Relaxed structures: Im-3m Li(110) on C2/c Pd5B2(201)

5 cells of Li(110) on 1 of Pd5B2(201), with [1-10] along [010]; the film is strained by +2.9% and +1.0% in the plane and −1.8% along its normal. The learned potential PET-MAD placed the film on the substrate, for up to three pairs of terminations. DFT then relaxed up to 6 Å on each side of the interface, with the rest of the substrate held and the rest of the film rigid, and the same atoms of each slab alone.

The interface (12 B, 25 Li and 30 Pd atoms), relaxed in r2SCAN+rVV10:
67
Lattice="4.9627 0 0 -2.4813 8.9328 0 0 0 34.56" pbc="T T F"
Pd 2.034 5.455 6.775
Pd -0.558 7.062 6.752
Pd 2.68 1.705 6.872
B 1.327 0.14 7.005
B 1.356 3.557 7.247
Pd 1.902 8.361 7.172
Pd 0.286 1.93 7.955
B 0.98 6.704 8.183
Pd 0.097 4.841 8.524
Pd 2.662 3.622 8.806
Pd -0.294 8.677 8.858
B 3.429 1.648 8.981
Pd 2.827 6.491 9.27
Pd 4.55 0.132 10.112
B -1.027 4.969 10.425
Pd -0.286 2.969 10.622
Pd 0.334 6.676 10.629
Pd 2.177 1.673 10.696
B -1.018 8.581 10.941
Pd 2.037 4.535 11.274
Pd 2.948 7.057 12.043
B 0.996 2.989 12.361
Pd 0.361 0.98 12.643
Pd -0.356 4.799 12.599
Pd 0.381 8.636 12.561
B 1.011 6.592 12.759
Pd 2.919 2.575 13.187
Pd 2.045 5.144 14.06
B 3.968 1.036 14.303
Pd 0.324 2.917 14.508
Pd -0.335 6.7 14.472
Pd 2.166 7.971 14.565
B -0.998 4.733 14.831
Pd 2.084 0.747 15.212
B -1.284 7.976 16.026
Pd 2.985 3.257 16.093
Pd 4.651 0.994 16.464
B 1.039 2.644 16.52
Pd 0.493 4.736 16.468
Pd 2.98 6.121 16.641
Pd 0.595 7.602 16.909
Li -1.646 8.293 18.245
Li -0.621 3.011 18.27
Pd 1.619 1.895 18.371
Li 2.103 4.418 18.427
Li 3.483 0.397 18.64
Li -0.224 6.028 18.615
Li 2.342 6.49 20.588
Li 0.168 1.234 20.675
Li 2.488 2.738 20.761
Li -0.101 8.255 20.898
Li 0.003 4.49 20.956
Li 2.5 1.05 23.224
Li 0.018 2.837 23.224
Li 2.5 4.623 23.224
Li 0.018 6.41 23.224
Li 2.5 8.197 23.224
Li 0.016 1.052 25.608
Li 2.497 2.839 25.608
Li 0.016 4.626 25.608
Li 2.497 6.412 25.608
Li 0.016 8.199 25.608
Li 2.489 1.054 27.941
Li 0.007 2.841 27.941
Li 2.489 4.627 27.941
Li 0.007 6.414 27.941
Li 2.489 8.2 27.941

The slab of C2/c Pd5B2(201) alone (12 B and 30 Pd atoms), relaxed in r2SCAN+rVV10:
42
Lattice="4.9627 0 0 -2.4813 8.9328 0 0 0 24" pbc="T T F"
Pd -0.558 7.062 6.547
Pd 2.034 5.455 6.569
Pd 2.68 1.705 6.667
B 1.327 0.14 6.8
B 1.356 3.557 7.042
Pd 1.902 8.361 6.967
Pd 0.286 1.93 7.75
B 0.98 6.704 7.978
Pd 0.097 4.841 8.319
Pd 2.662 3.622 8.601
Pd -0.294 8.677 8.653
B 3.429 1.648 8.776
Pd 2.827 6.491 9.065
Pd 4.55 0.132 9.907
B -1.027 4.969 10.22
Pd -0.286 2.969 10.417
Pd 0.334 6.676 10.424
Pd 2.177 1.673 10.491
B -1.018 8.581 10.736
Pd 2.037 4.535 11.069
Pd 2.94 7.071 11.872
B 0.98 2.999 12.185
Pd 0.396 8.62 12.336
Pd 0.356 0.992 12.449
Pd -0.368 4.791 12.384
B 0.987 6.556 12.556
Pd 2.93 2.568 12.961
Pd 2.047 5.129 13.838
B 3.94 1.023 14.1
Pd -0.328 6.71 14.243
Pd 0.29 2.94 14.342
Pd 2.151 7.964 14.42
Pd 1.969 0.655 14.798
B -1.021 4.835 14.801
Pd 2.901 3.272 15.83
Pd 4.481 1.016 16.231
B -1.485 8.201 16.171
Pd 0.444 4.711 16.336
B 0.946 2.648 16.366
Pd 2.934 6.168 16.37
Pd 0.413 7.631 16.682
Pd 1.929 1.204 17.436

The strained slab of Im-3m Li(110) alone (25 Li atoms), relaxed in r2SCAN+rVV10:
25
Lattice="4.9627 0 0 -2.4813 8.9328 0 0 0 23.04" pbc="T T F"
Li 2.538 1.072 6.741
Li 0.057 2.858 6.741
Li 2.538 4.645 6.741
Li 0.057 6.432 6.741
Li 2.538 8.218 6.741
Li 0.065 1.071 9.091
Li 2.546 2.857 9.091
Li 0.065 4.644 9.091
Li 2.546 6.43 9.091
Li 0.065 8.217 9.091
Li 2.55 1.069 11.517
Li 0.068 2.855 11.517
Li 2.55 4.642 11.517
Li 0.068 6.428 11.517
Li 2.549 8.215 11.517
Li 0.066 1.071 13.9
Li 2.547 2.857 13.9
Li 0.065 4.644 13.9
Li 2.547 6.43 13.9
Li 0.065 8.217 13.9
Li 2.539 1.073 16.233
Li 0.057 2.859 16.233
Li 2.539 4.646 16.233
Li 0.057 6.432 16.233
Li 2.539 8.219 16.233

The interface (12 B, 25 Li and 30 Pd atoms), relaxed in r2SCAN+rVV10:
67
Lattice="4.9627 0 0 -2.4813 8.9328 0 0 0 34.56" pbc="T T F"
Pd -0.508 3.901 6.66
Pd 1.973 5.43 6.967
Pd 2.735 1.619 7.094
Pd -0.547 6.899 7.054
B 1.393 0.018 7.251
B 1.347 3.489 7.382
Pd 1.942 8.304 7.398
Pd 0.381 1.811 8.314
B 1.025 6.699 8.467
Pd 2.751 3.595 8.964
Pd 0.263 4.857 9.05
Pd -0.242 8.615 9.105
B 3.449 1.606 9.203
Pd 2.863 6.458 9.537
Pd 4.561 0.105 10.415
B -1.019 4.967 10.757
Pd 2.15 1.658 10.917
Pd -0.343 2.922 10.955
Pd 0.358 6.715 10.978
B -0.992 8.559 11.199
Pd 2.024 4.496 11.499
Pd 2.942 7.046 12.341
B 1.01 2.959 12.611
Pd 0.379 0.949 12.924
Pd -0.347 4.807 12.898
Pd 0.387 8.658 12.865
B 1.009 6.623 13.093
Pd 2.92 2.569 13.43
Pd 2.058 5.135 14.335
B 3.986 1.041 14.58
Pd 0.323 2.888 14.753
Pd -0.325 6.728 14.79
Pd 2.163 7.982 14.895
B -0.979 4.766 15.115
Pd 2.104 0.74 15.46
Pd 3.043 3.211 16.362
B -1.377 8.059 16.474
B 1.108 2.619 16.679
Pd 0.526 4.696 16.719
Pd -0.224 0.969 16.829
Pd 2.954 6.096 16.898
Pd 0.498 7.619 17.265
Li 2.284 1.057 18.114
Li -0.29 2.879 18.539
Li 2.236 4.228 18.609
Li 2.69 8.001 18.644
Li -0.219 5.868 18.845
Li 0.033 8.074 20.697
Li -0.095 0.949 20.811
Li 2.359 6.113 20.882
Li 2.365 2.581 20.994
Li -0.095 4.291 21.145
Li 2.404 0.804 23.312
Li -0.078 2.591 23.312
Li 2.404 4.378 23.312
Li -0.077 6.164 23.312
Li 2.404 7.951 23.312
Li -0.08 0.807 25.695
Li 2.401 2.593 25.695
Li -0.08 4.38 25.695
Li 2.401 6.166 25.695
Li -0.08 7.953 25.695
Li 2.393 0.808 28.028
Li -0.088 2.595 28.028
Li 2.393 4.381 28.028
Li -0.088 6.168 28.028
Li 2.393 7.955 28.028

The slab of C2/c Pd5B2(201) alone (12 B and 30 Pd atoms), relaxed in r2SCAN+rVV10:
42
Lattice="4.9627 0 0 -2.4813 8.9328 0 0 0 24" pbc="T T F"
Pd -0.508 3.901 6.738
Pd 1.973 5.43 7.044
Pd -0.547 6.899 7.131
Pd 2.735 1.619 7.171
B 1.393 0.018 7.329
B 1.347 3.489 7.459
Pd 1.942 8.304 7.476
Pd 0.381 1.811 8.392
B 1.025 6.699 8.545
Pd 2.751 3.595 9.041
Pd 0.263 4.857 9.127
Pd -0.242 8.615 9.182
B 3.449 1.606 9.28
Pd 2.863 6.458 9.614
Pd 4.561 0.105 10.492
B -1.019 4.967 10.835
Pd 2.15 1.658 10.994
Pd -0.343 2.922 11.033
Pd 0.358 6.715 11.056
B -0.992 8.559 11.276
Pd 2.024 4.496 11.576
Pd 2.942 7.056 12.432
B 0.994 2.972 12.701
Pd 0.384 8.661 12.941
Pd 0.372 0.953 13.018
Pd -0.363 4.801 12.958
B 1.007 6.597 13.147
Pd 2.907 2.545 13.514
Pd 2.067 5.108 14.385
B 3.985 1.033 14.707
Pd 0.29 2.918 14.823
Pd -0.303 6.719 14.827
Pd 2.174 7.964 14.984
B -0.99 4.808 15.299
Pd 2.06 0.729 15.534
Pd 2.99 3.214 16.42
B -1.383 8.036 16.574
B 1.064 2.612 16.716
Pd -0.269 1.009 16.831
Pd 0.509 4.652 16.836
Pd 2.978 6.076 16.908
Pd 0.489 7.633 17.239

The interface (12 B, 25 Li and 30 Pd atoms), relaxed in r2SCAN+rVV10:
67
Lattice="4.9627 0 0 -2.4813 8.9328 0 0 0 35.84" pbc="T T F"
Pd 0.636 1.421 7.078
Pd -0.405 3.898 7.817
Pd 2.058 5.337 8.109
Pd -0.42 6.84 8.139
B -0.879 8.913 8.175
Pd 3.016 1.601 8.331
B 1.505 3.303 8.319
Pd 2.119 8.251 8.643
B 1.092 6.657 9.584
Pd 0.543 1.929 9.72
Pd 2.808 3.604 10.13
Pd 0.317 4.856 10.237
Pd -0.224 8.575 10.191
B 3.532 1.618 10.437
Pd 2.889 6.439 10.721
Pd 4.544 0.064 11.609
B -1.005 4.949 11.913
Pd 2.141 1.623 12.073
Pd -0.358 2.917 12.163
Pd 0.362 6.723 12.162
B -0.964 8.521 12.31
Pd 2.022 4.487 12.661
Pd 2.944 7.033 13.508
B 1.046 2.938 13.774
Pd 0.359 8.658 14.039
Pd 0.371 0.938 14.088
Pd -0.33 4.811 14.095
B 1.009 6.616 14.263
Pd 2.945 2.56 14.615
Pd 2.081 5.139 15.516
B 4.01 1.062 15.76
Pd 0.387 2.868 15.922
Pd -0.333 6.753 15.984
Pd 2.154 7.975 16.021
B -0.942 4.761 16.291
Pd 2.181 0.652 16.722
Pd 3.104 3.181 17.5
B -1.489 8.02 17.594
B 1.179 2.592 17.861
Pd 0.581 4.668 17.899
Pd -0.17 0.961 17.986
Pd 3.077 6.065 18.108
Li 0.738 7.432 18.211
Li 2.337 1.076 19.303
Li -0.234 2.877 19.716
Li 2.297 4.191 19.69
Li -2.196 8.006 19.811
Li -0.177 5.704 20.218
Li -0.13 0.956 21.81
Li 2.336 6.158 21.896
Li -0.005 8.223 21.934
Li 2.327 2.684 22.043
Li 2.417 0.935 24.245
Li -0.064 2.721 24.245
Li 2.417 4.508 24.245
Li -0.064 6.295 24.245
Li 2.417 8.081 24.245
Li -0.067 0.937 26.629
Li 2.414 2.724 26.629
Li -0.067 4.51 26.629
Li 2.414 6.297 26.629
Li -0.067 8.083 26.629
Li 2.406 0.939 28.962
Li -0.075 2.725 28.962
Li 2.406 4.512 28.962
Li -0.075 6.298 28.962
Li 2.406 8.085 28.962

The slab of C2/c Pd5B2(201) alone (12 B and 30 Pd atoms), relaxed in r2SCAN+rVV10:
42
Lattice="4.9627 0 0 -2.4813 8.9328 0 0 0 24" pbc="T T F"
Pd 0.636 1.421 6.551
Pd -0.405 3.898 7.29
Pd 2.058 5.337 7.583
Pd -0.42 6.84 7.613
B -0.879 8.913 7.649
Pd 3.016 1.601 7.805
B 1.505 3.303 7.792
Pd 2.119 8.251 8.116
B 1.092 6.657 9.057
Pd 0.543 1.929 9.194
Pd 2.808 3.604 9.604
Pd 0.317 4.856 9.711
Pd -0.224 8.575 9.664
B 3.532 1.618 9.911
Pd 2.889 6.439 10.195
Pd 4.544 0.064 11.082
B -1.005 4.949 11.386
Pd 2.141 1.623 11.546
Pd -0.358 2.917 11.636
Pd 0.362 6.723 11.636
B -0.964 8.521 11.783
Pd 2.022 4.487 12.135
Pd 2.938 7.018 12.956
B 1.037 2.941 13.254
Pd 0.356 0.929 13.542
Pd -0.345 4.839 13.575
Pd 0.334 8.621 13.555
B 1.012 6.592 13.745
Pd 2.937 2.507 14.081
Pd 2.104 5.067 14.922
B 4.002 0.99 15.227
Pd 0.341 2.881 15.354
Pd 2.251 7.931 15.438
Pd -0.154 6.711 15.604
B -0.969 4.803 15.914
Pd 2.142 0.631 16.188
Pd 3.023 3.16 16.949
B -1.385 7.95 16.979
B 1.127 2.484 17.245
Pd -0.228 0.943 17.334
Pd 0.523 4.5 17.438
Pd 2.919 6.04 17.385
